Relaxed structures: P42/mnm TiO2(100) on Fm-3m HfO2(110)

4 cells of TiO2(100) on 3 of HfO2(110), with [001] along [1-1-2]; the film is strained by +4.3% and −4.9% in the plane and +1.1% along its normal. The learned potential PET-MAD placed the film on the substrate, for up to three pairs of terminations. DFT then relaxed up to 6 Å on each side of the interface, with the rest of the substrate held and the rest of the film rigid, and the same atoms of each slab alone.

The interface (33 Hf, 130 O and 32 Ti atoms), relaxed in r2SCAN+rVV10:
195
Lattice="3.5624 5.0379 0 -7.1247 5.0379 0 0 0 51.2" pbc="T T F"
O -5.343 3.824 6.669
O -1.781 3.824 6.669
O 1.782 3.824 6.669
O -5.343 6.25 6.671
O -1.781 6.25 6.671
O 1.782 6.25 6.671
Hf -3.561 5.034 6.926
Hf 0.001 5.034 6.926
Hf -3.561 10.072 6.926
Hf -1.779 2.517 8.324
Hf -5.342 7.554 8.324
Hf -1.779 7.554 8.324
O 0.001 1.262 8.496
O -3.56 3.763 8.495
O 0.002 3.763 8.495
O -3.561 6.3 8.496
O 0.001 6.3 8.496
O -3.56 8.801 8.495
Hf -0.001 0 10.348
O -1.78 1.262 10.276
O -5.343 3.783 10.276
O -1.781 3.783 10.276
O 1.782 3.783 10.276
Hf -3.563 5.038 10.348
Hf -0.001 5.038 10.348
O -5.343 6.3 10.276
O -1.78 6.3 10.276
O 0 1.26 12.061
Hf -1.781 2.519 12.061
Hf 1.781 2.519 12.061
O -3.562 3.778 12.061
O 0 3.779 12.061
O -3.562 6.297 12.061
O 0 6.297 12.061
Hf -1.781 7.557 12.061
O -3.562 8.816 12.061
Hf 0 0 13.842
O -1.781 1.259 13.842
O -5.344 3.778 13.842
O -1.781 3.778 13.842
O 1.781 3.779 13.842
Hf -3.562 5.038 13.842
Hf 0 5.038 13.842
O -5.343 6.297 13.842
O -1.781 6.297 13.842
O 0 1.26 15.624
Hf -1.781 2.519 15.624
Hf 1.781 2.519 15.624
O -3.562 3.778 15.624
O 0 3.779 15.624
O -3.562 6.297 15.624
O 0 6.297 15.624
Hf -1.781 7.557 15.624
O -3.562 8.816 15.624
Hf 0 0 17.405
O -1.781 1.259 17.405
O -5.344 3.778 17.405
O -1.781 3.778 17.405
O 1.781 3.779 17.405
Hf -3.562 5.038 17.405
Hf 0 5.038 17.405
O -5.343 6.297 17.405
O -1.781 6.297 17.405
O 0 1.26 19.186
Hf -1.781 2.519 19.186
Hf 1.781 2.519 19.186
O -3.562 3.778 19.186
O 0 3.779 19.186
O -3.562 6.297 19.186
O 0 6.297 19.186
Hf -1.781 7.557 19.186
O -3.562 8.816 19.186
O -1.688 3.72 20.931
O 1.683 3.732 20.907
Hf -0.015 5.077 20.945
O -5.289 6.216 20.94
O 1.737 6.25 20.95
Hf -3.522 5.042 21.035
Hf 3.548 5.016 20.983
O -1.779 6.227 20.971
O -1.792 8.748 21.126
O 0.013 1.397 22.506
Hf -1.748 2.519 22.682
Hf 1.709 2.525 22.656
O 0.025 6.456 22.744
O -3.576 6.557 22.72
O -3.126 4.069 22.93
Hf -1.723 7.483 22.892
O -4.053 9.095 22.869
O 0.019 3.882 23.171
O -5.366 4.07 24.017
Hf 0.024 0.172 24.441
O -1.631 1.43 24.403
O -1.767 6.133 24.549
O -5.521 6.582 24.459
Hf -3.781 5.393 24.565
Hf 0.189 5.302 24.792
O 2.015 4.161 25.55
O -3.38 4.028 25.92
O -6.31 4.695 26.331
O -0.753 4.346 26.402
O 0.608 6.519 26.484
O -4.13 6.657 26.551
Ti -4.306 8.62 27.128
Ti -2.551 3.234 27.224
Ti -5.58 5.992 27.445
Ti -0.688 5.764 27.676
O 1.276 2.739 28.04
O 2.907 5.109 28.233
O -2.363 5.077 28.258
O -0.491 7.676 28.285
O -1.331 2.603 28.791
O -3.152 7.744 28.785
O -4.962 5.144 28.898
O 0.347 5.09 28.964
Ti -1.705 8.296 29.638
Ti 0.126 3.229 29.657
Ti -3.266 5.712 29.81
Ti 2.093 5.711 29.768
O 0.116 1.526 30.549
O -3.432 4.099 30.625
O 1.913 4.054 30.595
O -1.701 6.573 30.562
O -0.772 4.047 31.161
O -4.366 6.586 31.162
O 0.979 6.59 31.161
O -2.557 9.103 31.185
Ti -2.473 3.203 32.04
Ti -6.035 5.722 32.04
Ti -0.692 5.722 32.04
Ti -4.254 8.241 32.04
O 1.352 2.562 32.947
O -2.211 5.081 32.947
O 3.133 5.081 32.947
O -0.429 7.6 32.947
O -1.318 2.559 33.466
O -4.88 5.078 33.466
O 0.463 5.078 33.466
O -3.099 7.597 33.466
Ti 0.201 3.206 34.358
Ti -3.361 5.725 34.358
Ti 1.982 5.725 34.358
Ti -1.58 8.244 34.358
O 0.094 1.557 35.264
O -3.468 4.076 35.264
O 1.875 4.076 35.264
O -1.687 6.595 35.264
O -0.799 4.074 35.785
O -4.362 6.593 35.785
O 0.982 6.593 35.785
O -2.581 9.112 35.785
Ti -2.473 3.203 36.676
Ti -6.035 5.722 36.676
Ti -0.692 5.722 36.676
Ti -4.254 8.241 36.676
O 1.352 2.562 37.584
O -2.211 5.081 37.584
O 3.133 5.081 37.584
O -0.429 7.6 37.584
O -1.318 2.559 38.103
O -4.88 5.078 38.103
O 0.463 5.078 38.103
O -3.099 7.597 38.103
Ti 0.201 3.206 38.995
Ti -3.361 5.725 38.995
Ti 1.982 5.725 38.995
Ti -1.58 8.244 38.995
O 0.076 1.583 39.893
O -3.487 4.102 39.893
O 1.857 4.102 39.893
O -1.705 6.621 39.893
O -0.811 4.091 40.459
O -4.374 6.61 40.459
O 0.97 6.61 40.459
O -2.592 9.129 40.459
Ti -2.362 3.255 41.322
Ti -5.924 5.774 41.322
Ti -0.581 5.774 41.322
Ti -4.143 8.293 41.322
O 1.273 2.626 42.187
O -2.29 5.145 42.187
O 3.054 5.145 42.187
O -0.508 7.664 42.187
O -1.475 2.688 42.819
O -5.037 5.207 42.819
O 0.307 5.207 42.819
O -3.256 7.726 42.819
Ti 0.381 3.258 43.615
Ti -3.182 5.777 43.615
Ti 2.162 5.777 43.615
Ti -1.401 8.296 43.615
O -0.078 1.696 44.518
O -3.641 4.215 44.518
O 1.703 4.215 44.518
O -1.86 6.734 44.518

The strained slab of P42/mnm TiO2(100) alone (64 O and 32 Ti atoms), relaxed in r2SCAN+rVV10:
96
Lattice="3.5624 5.0379 0 -7.1247 5.0379 0 0 0 32" pbc="T T F"
O -0.979 4.191 7.007
O -4.542 6.71 7.007
O 0.802 6.71 7.007
O -2.76 9.229 7.007
Ti -2.3 3.235 7.908
Ti -5.862 5.755 7.908
Ti -0.519 5.754 7.908
Ti -4.081 8.274 7.908
O 1.19 2.659 8.708
O -2.372 5.179 8.708
O 2.97 5.178 8.708
O -0.591 7.697 8.708
O -1.412 2.607 9.347
O -4.975 5.126 9.347
O 0.369 5.125 9.347
O -3.194 7.645 9.347
Ti 0.313 3.264 10.198
Ti -3.25 5.783 10.197
Ti 2.094 5.783 10.198
Ti -1.469 8.302 10.198
O 0.077 1.551 11.063
O -3.485 4.069 11.063
O 1.859 4.07 11.063
O -1.704 6.588 11.063
O -0.819 4.07 11.637
O -4.382 6.589 11.636
O 0.962 6.589 11.636
O -2.601 9.108 11.636
Ti -2.476 3.19 12.519
Ti -6.038 5.709 12.519
Ti -0.695 5.709 12.519
Ti -4.257 8.228 12.519
O 1.349 2.549 13.427
O -2.214 5.068 13.427
O 3.13 5.068 13.427
O -0.432 7.587 13.427
O -1.321 2.547 13.945
O -4.883 5.066 13.945
O 0.46 5.066 13.945
O -3.102 7.585 13.945
Ti 0.198 3.193 14.838
Ti -3.364 5.712 14.838
Ti 1.979 5.712 14.838
Ti -1.583 8.231 14.838
O 0.091 1.545 15.743
O -3.471 4.064 15.743
O 1.872 4.064 15.743
O -1.69 6.583 15.743
O -0.802 4.061 16.265
O -4.365 6.58 16.265
O 0.979 6.58 16.265
O -2.584 9.099 16.265
Ti -2.476 3.19 17.156
Ti -6.038 5.709 17.156
Ti -0.695 5.709 17.156
Ti -4.257 8.228 17.156
O 1.349 2.549 18.064
O -2.214 5.068 18.064
O 3.13 5.068 18.064
O -0.432 7.587 18.064
O -1.321 2.547 18.582
O -4.883 5.066 18.582
O 0.46 5.066 18.582
O -3.102 7.585 18.582
Ti 0.198 3.193 19.475
Ti -3.364 5.712 19.475
Ti 1.979 5.712 19.475
Ti -1.583 8.231 19.475
O 0.073 1.571 20.372
O -3.49 4.09 20.372
O 1.854 4.09 20.372
O -1.708 6.608 20.372
O -0.814 4.079 20.939
O -4.377 6.598 20.939
O 0.967 6.598 20.939
O -2.595 9.117 20.939
Ti -2.365 3.243 21.801
Ti -5.927 5.762 21.801
Ti -0.584 5.762 21.801
Ti -4.146 8.281 21.801
O 1.27 2.613 22.667
O -2.293 5.133 22.667
O 3.051 5.133 22.667
O -0.511 7.651 22.667
O -1.478 2.676 23.299
O -5.04 5.195 23.299
O 0.304 5.195 23.299
O -3.259 7.714 23.299
Ti 0.378 3.245 24.094
Ti -3.185 5.764 24.094
Ti 2.159 5.764 24.094
Ti -1.404 8.283 24.094
O -0.081 1.683 24.997
O -3.644 4.202 24.997
O 1.7 4.202 24.997
O -1.863 6.721 24.997
